Relaxed point defects in BiGaO3 (Pcca)

Each is one defect in a periodic cell, named by the atoms that it adds and removes. Nearby atoms may have rearranged, and its site needn't be the most stable one. Unless it was free, the lattice is the bulk crystal's, which may come from another functional.

Mn in place of one Ga atom (Bi16Ga15MnO48, charge +4), loosely relaxed in r2SCAN:
80
Lattice="10.866 0 0 5.433 0 -9.9691 5.433 10.2796 0" pbc="T T T"
O 19.447 6.451 -9.58
O 8.649 1.222 -9.485
O 15.786 3.946 -9.458
O 14.095 6.33 -9.451
O 10.413 8.991 -9.545
O 15.768 9.125 -9.397
O 14.188 1.072 -9.327
O 10.252 4.085 -9.305
Ga 10.06 2.306 -8.981
Ga 14.377 2.846 -8.989
Bi 17.661 5.184 -8.903
Bi 12.223 10.226 -8.905
Bi 12.162 5.287 -8.803
Bi 17.72 10.139 -8.794
Ga 9.5 7.708 -8.57
Ga 14.935 7.709 -8.56
O 16.293 6.943 -7.503
O 10.849 6.957 -7.491
O 18.993 8.443 -7.505
O 13.549 8.454 -7.52
O 10.869 1.758 -7.413
O 13.543 3.378 -7.431
O 5.666 1.871 -7.295
O 7.906 3.221 -7.321
Mn 6.79 2.556 -6.354
Ga 12.217 2.564 -6.384
Ga 12.23 7.708 -6.407
Ga 17.625 7.691 -6.406
Bi 4.046 0.038 -6.064
Bi 9.531 5.092 -6.069
Bi 14.897 5.154 -6.072
Bi 14.978 10.257 -6.072
O 13.08 6.26 -5.594
O 16.799 9.152 -5.592
O 13.085 1.213 -5.478
O 7.543 1.398 -5.46
O 6.065 3.742 -5.475
O 11.361 3.92 -5.475
O 7.608 6.287 -5.539
O 11.41 9.128 -5.541
O 10.399 6.357 -4.564
O 15.837 6.36 -4.494
O 8.623 9.059 -4.542
O 14.049 9.056 -4.473
O 4.895 1.1 -4.36
O 10.302 1.173 -4.422
O 14.146 3.952 -4.41
O 8.692 4.034 -4.345
Bi 12.22 0.044 -3.854
Bi 12.221 5.081 -3.855
Bi 6.884 5.32 -3.759
Bi 12.131 10.079 -3.754
Ga 9.517 7.704 -3.662
Ga 14.952 7.707 -3.573
Ga 4.089 2.54 -3.506
Ga 9.512 2.59 -3.508
O 8.112 6.992 -2.601
O 10.946 8.394 -2.617
O 10.9 3.323 -2.484
O 13.618 6.93 -2.506
O 16.315 8.472 -2.535
O 2.733 1.794 -2.449
O 8.174 1.821 -2.416
O 5.454 3.31 -2.449
Ga 6.802 2.569 -1.422
Ga 12.237 2.564 -1.392
Ga 6.764 7.739 -1.44
Ga 12.288 7.666 -1.428
Bi 9.533 0.016 -1.146
Bi 4.049 5.135 -1.148
Bi 9.544 5.17 -1.097
Bi 9.481 10.267 -1.09
O 12.961 9.198 -0.653
O 11.408 1.139 -0.569
O 13.031 4.015 -0.579
O 6.031 6.247 -0.643
O 11.332 6.367 -0.519
O 7.682 9.071 -0.543
O 5.846 1.413 -0.273
O 7.739 3.75 -0.285

Mn in place of one Ga atom (Bi16Ga15MnO48, charge +2, atomic moments summing to 1.9 μB), loosely relaxed in r2SCAN:
80
Lattice="10.866 0 0 5.433 0 -9.9691 5.433 10.2796 0" pbc="T T T"
O 8.63 1.177 -9.461
O 15.815 3.97 -9.455
O 14.109 6.321 -9.458
O 8.628 6.411 -9.53
O 10.384 9.003 -9.524
O 14.171 1.112 -9.36
O 10.28 4.025 -9.355
O 15.769 9.104 -9.439
Bi 12.229 5.158 -8.854
Bi 17.663 5.213 -8.884
Bi 12.214 10.199 -8.884
Bi 17.65 10.258 -8.852
Ga 9.574 2.506 -8.628
Ga 14.855 2.643 -8.636
Ga 14.934 7.71 -8.565
Ga 9.499 7.71 -8.546
O 8.069 3.154 -7.457
O 13.586 3.319 -7.454
O 10.833 6.963 -7.452
O 16.29 6.989 -7.482
O 13.552 8.427 -7.507
O 19.009 8.457 -7.475
O 10.823 1.825 -7.431
O 5.481 1.992 -7.449
Mn 6.78 2.567 -6.469
Ga 12.218 2.567 -6.41
Ga 12.219 7.697 -6.4
Ga 17.648 7.714 -6.399
Bi 9.55 5.141 -6.083
Bi 14.917 5.17 -6.078
Bi 14.963 10.247 -6.078
Bi 9.462 10.275 -6.081
O 7.468 1.279 -5.599
O 6.114 3.848 -5.573
O 13.038 1.176 -5.518
O 11.403 3.953 -5.504
O 7.635 6.322 -5.52
O 13.092 6.294 -5.543
O 11.377 9.091 -5.511
O 16.785 9.116 -5.529
O 15.823 6.337 -4.476
O 10.406 6.363 -4.527
O 8.61 9.048 -4.522
O 14.054 9.067 -4.475
O 4.851 1.107 -4.376
O 10.294 1.171 -4.435
O 8.731 4.025 -4.368
O 14.148 3.953 -4.434
Bi 12.205 0.028 -3.853
Bi 12.24 5.098 -3.853
Bi 6.879 5.233 -3.811
Bi 12.137 10.177 -3.813
Ga 9.517 7.709 -3.619
Ga 14.95 7.709 -3.578
Ga 4.09 2.561 -3.514
Ga 9.517 2.582 -3.514
O 8.13 6.966 -2.568
O 10.927 8.445 -2.591
O 5.466 3.308 -2.48
O 10.909 3.296 -2.48
O 13.605 6.963 -2.506
O 16.324 8.449 -2.536
O 2.735 1.834 -2.444
O 8.172 1.833 -2.442
Ga 6.801 2.569 -1.403
Ga 12.24 2.564 -1.371
Ga 6.779 7.709 -1.435
Ga 12.259 7.703 -1.436
Bi 4.076 0.035 -1.105
Bi 9.514 0.011 -1.128
Bi 4.066 5.135 -1.127
Bi 9.509 5.114 -1.108
O 6.004 6.258 -0.599
O 11.368 6.344 -0.552
O 13.008 9.163 -0.593
O 11.375 1.179 -0.507
O 13.076 3.958 -0.494
O 7.651 9.077 -0.547
O 5.891 1.283 -0.417
O 7.696 3.86 -0.41

Mn in place of one Ga atom (Bi16Ga15MnO48, atomic moments summing to 3.8 μB), loosely relaxed in r2SCAN:
80
Lattice="10.866 0 0 5.433 0 -9.9691 5.433 10.2796 0" pbc="T T T"
O 14.107 1.202 -9.458
O 10.34 3.94 -9.45
O 8.655 6.325 -9.451
O 14.085 6.334 -9.469
O 15.792 9.09 -9.458
O 8.681 1.181 -9.419
O 15.761 3.964 -9.405
O 10.355 9.099 -9.44
Bi 12.235 0.016 -8.872
Bi 12.211 5.119 -8.873
Bi 6.8 0.014 -8.823
Bi 17.642 5.122 -8.821
Ga 9.498 7.713 -8.564
Ga 14.93 7.714 -8.579
Ga 9.495 2.58 -8.515
Ga 14.929 2.569 -8.513
O 10.865 1.843 -7.464
O 13.53 3.302 -7.493
O 10.84 6.974 -7.487
O 16.277 7.001 -7.473
O 13.556 8.426 -7.501
O 18.99 8.453 -7.519
O 5.349 1.842 -7.366
O 8.184 3.306 -7.393
Ga 12.216 2.566 -6.382
Ga 12.201 7.699 -6.427
Ga 17.665 7.713 -6.428
Mn 6.784 2.566 -6.258
Bi 4.083 0.027 -6.087
Bi 9.501 5.108 -6.09
Bi 14.893 5.184 -6.148
Bi 14.991 10.23 -6.149
O 7.595 0.988 -5.731
O 5.981 4.136 -5.703
O 13.084 1.21 -5.47
O 13.007 6.319 -5.506
O 7.689 6.394 -5.491
O 11.322 9.007 -5.463
O 16.868 9.081 -5.48
O 11.357 3.911 -5.444
O 10.321 1.16 -4.494
O 4.995 1.255 -4.518
O 8.582 3.86 -4.526
O 14.125 3.957 -4.494
O 15.762 6.346 -4.502
O 14.116 9.052 -4.504
O 10.303 6.242 -4.372
O 8.709 9.157 -4.372
Bi 12.227 5.13 -3.853
Bi 6.77 5.193 -3.915
Bi 12.251 10.211 -3.914
Bi 17.657 10.274 -3.85
Ga 4.085 2.577 -3.582
Ga 9.527 2.563 -3.587
Ga 9.525 7.71 -3.554
Ga 14.956 7.71 -3.552
O 5.477 3.316 -2.558
O 8.173 1.823 -2.515
O 2.76 1.868 -2.468
O 10.881 3.274 -2.507
O 8.167 6.977 -2.464
O 13.61 6.989 -2.465
O 10.911 8.441 -2.501
O 16.333 8.427 -2.503
Ga 6.807 2.567 -1.466
Ga 12.236 2.569 -1.413
Ga 6.803 7.708 -1.394
Ga 12.239 7.706 -1.393
Bi 4.073 0.012 -1.109
Bi 9.529 0.014 -1.107
Bi 4.054 5.139 -1.107
Bi 9.509 5.139 -1.109
O 5.964 1.186 -0.565
O 7.62 3.961 -0.554
O 11.395 1.205 -0.498
O 13.054 3.939 -0.485
O 5.931 6.325 -0.529
O 11.385 6.327 -0.502
O 7.633 9.096 -0.492
O 13.085 9.101 -0.521

Mn in place of one Ga atom (Bi16Ga15MnO48, charge -2, atomic moments summing to 4 μB), loosely relaxed in r2SCAN:
80
Lattice="10.866 0 0 5.433 0 -9.9691 5.433 10.2796 0" pbc="T T T"
O 14.004 1.25 -9.575
O 8.67 1.21 -9.469
O 10.429 3.913 -9.547
O 15.77 3.94 -9.458
O 14.11 6.331 -9.452
O 8.706 6.281 -9.425
O 15.765 9.098 -9.438
O 10.297 9.152 -9.409
Bi 12.214 -0.001 -8.852
Bi 12.232 5.154 -8.851
Bi 6.771 0.058 -8.817
Bi 17.675 5.097 -8.82
Ga 9.553 2.588 -8.594
Ga 14.877 2.561 -8.597
Ga 9.501 7.712 -8.556
Ga 14.933 7.713 -8.536
O 5.28 1.733 -7.54
O 10.884 1.835 -7.506
O 13.538 3.312 -7.511
O 8.273 3.415 -7.543
O 10.868 7.006 -7.489
O 16.279 6.985 -7.455
O 13.577 8.441 -7.463
O 18.99 8.418 -7.496
Mn 6.786 2.558 -6.476
Ga 12.219 2.566 -6.409
Ga 12.216 7.713 -6.398
Ga 17.657 7.699 -6.398
Bi 4.098 0.002 -6.12
Bi 9.489 5.121 -6.119
Bi 14.955 5.135 -6.095
Bi 14.935 10.263 -6.098
O 7.704 1.108 -5.471
O 13.063 1.178 -5.522
O 11.376 3.933 -5.492
O 7.611 6.298 -5.519
O 13.036 6.324 -5.498
O 11.395 9.092 -5.489
O 16.838 9.064 -5.463
O 5.877 3.997 -5.443
O 4.913 1.171 -4.462
O 10.368 1.181 -4.464
O 8.671 3.95 -4.466
O 14.082 3.939 -4.465
O 8.678 9.08 -4.454
O 10.334 6.319 -4.447
O 15.757 6.326 -4.437
O 14.125 9.071 -4.446
Bi 6.822 0.016 -3.859
Bi 6.771 5.112 -3.858
Bi 12.209 5.141 -3.865
Bi 17.678 10.272 -3.862
Ga 4.1 2.577 -3.578
Ga 9.514 2.563 -3.581
Ga 9.52 7.711 -3.55
Ga 14.955 7.71 -3.536
O 8.158 1.85 -2.496
O 2.744 1.85 -2.49
O 5.463 3.287 -2.499
O 10.876 3.289 -2.501
O 8.18 6.997 -2.452
O 13.595 6.977 -2.465
O 10.865 8.425 -2.462
O 16.318 8.444 -2.473
Ga 6.807 2.563 -1.388
Ga 12.239 2.57 -1.43
Ga 6.812 7.718 -1.407
Ga 12.224 7.701 -1.409
Bi 4.086 5.141 -1.141
Bi 9.528 5.151 -1.127
Bi 9.485 10.267 -1.127
Bi 14.932 10.277 -1.141
O 5.937 1.166 -0.539
O 11.386 1.192 -0.533
O 7.642 3.98 -0.534
O 13.067 3.958 -0.527
O 11.405 6.321 -0.494
O 5.949 6.351 -0.512
O 7.61 9.104 -0.483
O 13.066 9.078 -0.509

Mn in place of one Ga atom (Bi16Ga15MnO48, charge -1, atomic moments summing to 4.7 μB), loosely relaxed in r2SCAN:
80
Lattice="10.866 0 0 5.433 0 -9.9691 5.433 10.2796 0" pbc="T T T"
O 14.003 1.218 -9.58
O 8.669 1.178 -9.471
O 10.435 3.881 -9.53
O 14.117 6.297 -9.455
O 15.779 3.901 -9.449
O 8.707 6.249 -9.426
O 10.306 9.121 -9.395
O 15.773 9.066 -9.435
Bi 12.244 5.113 -8.856
Bi 17.652 10.235 -8.861
Bi 6.781 0.011 -8.83
Bi 17.683 5.057 -8.828
Ga 14.857 2.536 -8.594
Ga 9.525 2.569 -8.59
Ga 9.479 7.692 -8.555
Ga 14.911 7.695 -8.538
O 13.479 3.271 -7.554
O 8.214 3.372 -7.568
O 5.236 1.702 -7.512
O 10.834 1.799 -7.477
O 13.522 8.399 -7.505
O 18.933 8.379 -7.538
O 10.815 6.982 -7.448
O 16.235 6.962 -7.428
Mn 6.741 2.538 -6.449
Ga 12.173 2.552 -6.407
Ga 12.175 7.708 -6.389
Ga 17.615 7.695 -6.394
Bi 4.086 0.037 -6.115
Bi 9.484 0.024 -6.081
Bi 9.467 5.16 -6.108
Bi 14.94 5.175 -6.087
O 11.402 4.011 -5.566
O 11.444 9.195 -5.569
O 13.103 1.257 -5.469
O 5.906 4.084 -5.508
O 7.645 6.385 -5.451
O 16.862 9.15 -5.539
O 7.767 1.226 -5.352
O 13.071 6.407 -5.432
O 4.94 1.241 -4.527
O 10.42 1.263 -4.548
O 10.376 6.407 -4.535
O 15.791 6.412 -4.515
O 8.702 4.036 -4.378
O 14.113 4.018 -4.383
O 8.702 9.147 -4.383
O 14.153 9.154 -4.357
Bi 6.804 0.044 -3.854
Bi 12.24 0.015 -3.88
Bi 6.752 5.145 -3.866
Bi 12.195 5.159 -3.88
Ga 4.083 2.576 -3.578
Ga 9.488 2.553 -3.6
Ga 9.506 7.709 -3.554
Ga 14.939 7.711 -3.536
O 2.757 1.821 -2.48
O 8.183 1.815 -2.475
O 5.479 3.247 -2.511
O 10.883 3.244 -2.519
O 13.618 6.941 -2.454
O 10.885 8.384 -2.478
O 16.336 8.406 -2.486
O 8.203 6.965 -2.44
Ga 6.813 2.532 -1.387
Ga 12.232 2.54 -1.435
Ga 6.817 7.687 -1.408
Ga 12.23 7.666 -1.412
Bi 4.099 5.117 -1.128
Bi 9.537 5.123 -1.12
Bi 9.493 10.248 -1.119
Bi 14.944 10.258 -1.132
O 5.938 1.132 -0.55
O 11.386 1.162 -0.535
O 13.072 3.924 -0.535
O 7.648 3.952 -0.538
O 5.95 6.324 -0.515
O 11.408 6.287 -0.505
O 13.077 9.045 -0.516
O 7.619 9.072 -0.486

Mn in place of one Ga atom (Bi16Ga15MnO48, charge +1, atomic moments summing to 2.9 μB), loosely relaxed in r2SCAN:
80
Lattice="10.866 0 0 5.433 0 -9.9691 5.433 10.2796 0" pbc="T T T"
O 8.662 1.168 -9.459
O 14.096 6.332 -9.475
O 8.628 6.378 -9.49
O 10.379 9.043 -9.477
O 15.781 9.096 -9.457
O 14.159 1.149 -9.375
O 10.286 3.993 -9.361
O 15.778 3.98 -9.447
Bi 12.221 5.144 -8.856
Bi 17.637 5.177 -8.864
Bi 12.236 10.237 -8.864
Bi 17.658 10.272 -8.857
Ga 9.529 2.519 -8.557
Ga 14.897 2.627 -8.564
Ga 14.933 7.712 -8.576
Ga 9.497 7.711 -8.548
O 10.858 1.816 -7.454
O 13.543 3.324 -7.483
O 10.825 6.96 -7.457
O 16.295 6.995 -7.496
O 13.543 8.423 -7.522
O 19.009 8.462 -7.482
O 5.421 2.022 -7.375
O 8.113 3.122 -7.393
Ga 12.215 2.566 -6.399
Ga 12.207 7.697 -6.416
Ga 17.657 7.713 -6.413
Mn 6.778 2.563 -6.349
Bi 4.056 0.006 -6.094
Bi 9.523 5.131 -6.095
Bi 14.913 5.169 -6.111
Bi 14.969 10.242 -6.11
O 7.618 1.171 -5.595
O 5.965 3.959 -5.573
O 13.059 1.186 -5.506
O 11.382 3.941 -5.488
O 7.63 6.313 -5.54
O 13.055 6.321 -5.516
O 11.384 9.098 -5.528
O 16.822 9.084 -5.494
O 10.325 1.164 -4.463
O 14.12 3.958 -4.461
O 10.354 6.326 -4.497
O 15.794 6.338 -4.488
O 8.664 9.082 -4.491
O 14.086 9.065 -4.48
O 4.911 1.172 -4.446
O 8.671 3.956 -4.439
Bi 12.229 5.13 -3.863
Bi 6.811 5.188 -3.862
Bi 12.205 10.215 -3.862
Bi 17.652 10.277 -3.861
Ga 4.086 2.573 -3.553
Ga 9.524 2.569 -3.554
Ga 9.521 7.708 -3.591
Ga 14.955 7.708 -3.566
O 10.928 8.424 -2.561
O 8.175 1.827 -2.477
O 2.75 1.85 -2.456
O 5.47 3.311 -2.518
O 10.893 3.286 -2.494
O 8.147 6.988 -2.525
O 13.621 6.965 -2.479
O 16.321 8.444 -2.511
Ga 6.806 2.569 -1.437
Ga 12.237 2.566 -1.397
Ga 6.79 7.707 -1.419
Ga 12.257 7.703 -1.422
Bi 4.087 0.017 -1.122
Bi 9.529 0.009 -1.106
Bi 4.053 5.138 -1.104
Bi 9.498 5.135 -1.124
O 5.966 6.288 -0.567
O 13.047 9.136 -0.562
O 5.93 1.24 -0.487
O 11.388 1.197 -0.495
O 7.656 3.909 -0.478
O 13.06 3.944 -0.482
O 11.379 6.331 -0.535
O 7.64 9.093 -0.527

Mn in place of one Ga atom (Bi16Ga15MnO48, charge +3, atomic moments summing to 1 μB), loosely relaxed in r2SCAN:
80
Lattice="10.866 0 0 5.433 0 -9.9691 5.433 10.2796 0" pbc="T T T"
O 19.464 6.432 -9.558
O 8.649 1.216 -9.494
O 15.788 3.949 -9.475
O 14.105 6.339 -9.465
O 10.398 9.007 -9.534
O 15.764 9.115 -9.416
O 14.162 1.081 -9.348
O 10.282 4.082 -9.328
Ga 10.033 2.32 -8.972
Ga 14.393 2.843 -8.992
Bi 17.664 5.161 -8.892
Bi 12.218 10.25 -8.895
Bi 12.178 5.294 -8.808
Bi 17.703 10.142 -8.802
Ga 9.501 7.71 -8.566
Ga 14.937 7.71 -8.551
O 13.534 3.379 -7.452
O 10.856 6.963 -7.497
O 16.305 6.967 -7.503
O 13.546 8.436 -7.519
O 18.995 8.45 -7.51
O 10.89 1.759 -7.436
O 5.658 1.896 -7.301
O 7.992 3.199 -7.302
Ga 12.222 2.565 -6.396
Ga 12.23 7.707 -6.398
Ga 17.638 7.702 -6.402
Mn 6.815 2.561 -6.338
Bi 4.061 0.052 -6.08
Bi 9.522 5.084 -6.086
Bi 14.918 5.142 -6.088
Bi 14.962 10.27 -6.083
O 13.084 6.265 -5.585
O 16.798 9.142 -5.575
O 13.082 1.21 -5.493
O 6.082 3.806 -5.471
O 11.364 3.919 -5.488
O 7.617 6.295 -5.539
O 11.405 9.126 -5.535
O 7.546 1.341 -5.436
O 10.402 6.358 -4.578
O 8.629 9.059 -4.562
O 15.83 6.347 -4.494
O 14.052 9.055 -4.484
O 4.885 1.108 -4.364
O 10.305 1.169 -4.423
O 14.145 3.949 -4.426
O 8.707 4.028 -4.353
Bi 12.221 0.027 -3.874
Bi 12.225 5.095 -3.877
Bi 6.87 5.273 -3.79
Bi 12.149 10.128 -3.779
Ga 9.52 7.706 -3.674
Ga 14.954 7.706 -3.587
Ga 4.089 2.55 -3.512
Ga 9.514 2.583 -3.514
O 8.132 6.998 -2.597
O 10.929 8.393 -2.615
O 10.898 3.318 -2.484
O 13.622 6.942 -2.503
O 16.314 8.466 -2.539
O 2.74 1.805 -2.446
O 8.176 1.831 -2.41
O 5.457 3.306 -2.448
Ga 6.782 7.736 -1.458
Ga 6.801 2.57 -1.407
Ga 12.236 2.565 -1.394
Ga 12.269 7.674 -1.445
Bi 9.532 0.006 -1.144
Bi 4.048 5.149 -1.147
Bi 9.554 5.183 -1.113
Bi 9.476 10.261 -1.107
O 12.961 9.19 -0.65
O 11.389 1.158 -0.556
O 13.053 3.995 -0.562
O 6.035 6.258 -0.642
O 7.665 9.092 -0.56
O 11.354 6.346 -0.536
O 5.836 1.413 -0.272
O 7.747 3.755 -0.283
